Relaxed point defects in BLiSi2O6 (C2)

Each is one defect in a periodic cell, named by the atoms that it adds and removes. Nearby atoms may have rearranged, and its site needn't be the most stable one. Unless it was free, the lattice is the bulk crystal's, which may come from another functional.

One Si vacancy (B9Li9O54Si17), relaxed in r2SCAN:
89
Lattice="4.148 -7.3965 -5.2552 -4.148 -7.3965 5.2552 -16.4241 -19.724 5.2774" pbc="T T T"
Si 2.089 -8.635 -3.661
O -1.605 -14.669 -2.721
O 1.641 -9.651 -2.495
O 1.751 -4.742 -2.432
Si -2.176 -13.553 -1.724
Li -4.275 -17.239 -1.287
O 0.602 -11.611 -1.082
O 0.571 -6.556 -1.072
O -3.56 -13.967 -1.029
O -7.571 -21.424 -0.945
O -5.287 -15.62 -0.554
O -1.044 -13.247 -0.555
O -0.942 -8.406 -0.455
O -9.297 -23.107 -0.441
B -0.37 -12.082 -0.289
Li -4.253 -12.407 -0.134
B -4.18 -14.873 -0.003
B -4.157 -9.938 0.043
B -8.199 -22.299 0.09
Li -8.078 -19.832 0.094
O -7.092 -18.247 0.528
O -3.19 -15.83 0.487
O -3.242 -10.97 0.595
O -3.031 -5.928 0.626
O -8.775 -16.564 1.018
O -4.64 -13.934 1.035
O -8.691 -21.341 1.118
O -4.599 -18.938 1.078
O -4.693 -9.054 1.085
Li -12.173 -26.927 1.381
Si -5.986 -18.45 1.702
Si -2.085 -11.076 1.682
Si -10.104 -20.903 1.765
Si -6.032 -13.567 1.766
Si -6.099 -8.648 1.765
Si -1.884 -6.082 1.751
O -13.941 -26.933 2.37
O -5.712 -12.161 2.497
O -9.706 -24.43 2.575
O -10.888 -22.057 2.604
O -5.729 -17.125 2.582
O -9.831 -19.65 2.729
O -6.576 -19.567 2.74
O -10.804 -17.222 2.684
O -9.727 -14.842 2.668
O -2.388 -7.172 2.835
O -6.503 -14.647 2.865
O -6.637 -9.735 2.85
Si -14.433 -25.907 3.541
Si -10.452 -23.393 3.476
Si -14.464 -20.948 3.532
Si -14.446 -30.731 3.576
Si -10.487 -18.475 3.639
Si -10.284 -13.701 3.638
Si -6.236 -11.125 3.605
Si -6.215 -16.028 3.655
O -11.847 -23.858 4.196
O -3.55 -9.111 4.172
O -7.638 -11.579 4.253
O -11.821 -18.95 4.395
O -7.611 -16.435 4.37
O -13.204 -20.946 4.543
O -13.272 -25.787 4.657
O -9.342 -18.148 4.711
O -5.11 -10.883 4.72
O -9.218 -13.354 4.777
B -12.307 -24.794 5.22
B -12.359 -19.979 5.23
B -16.369 -27.154 5.27
Li -16.346 -24.686 5.299
Li -12.279 -22.385 5.345
B -16.4 -22.226 5.257
B -8.192 -12.4 5.33
Li -8.173 -14.868 5.412
O -15.292 -27.959 5.84
O -15.387 -23.11 5.885
O -11.368 -20.806 5.933
O -11.421 -15.865 5.931
O -17.099 -31.129 6.155
O -17.027 -21.318 6.238
O -13.219 -19.166 6.192
Li -13.06 -17.2 6.214
O -16.931 -26.235 6.291
Li -16.54 -29.289 6.367
O -14.382 -19.919 6.525
Si -14.292 -23.496 6.993
O -18.145 -29.353 7.575
O -18.007 -24.412 7.784
O -14.747 -19.737 7.929
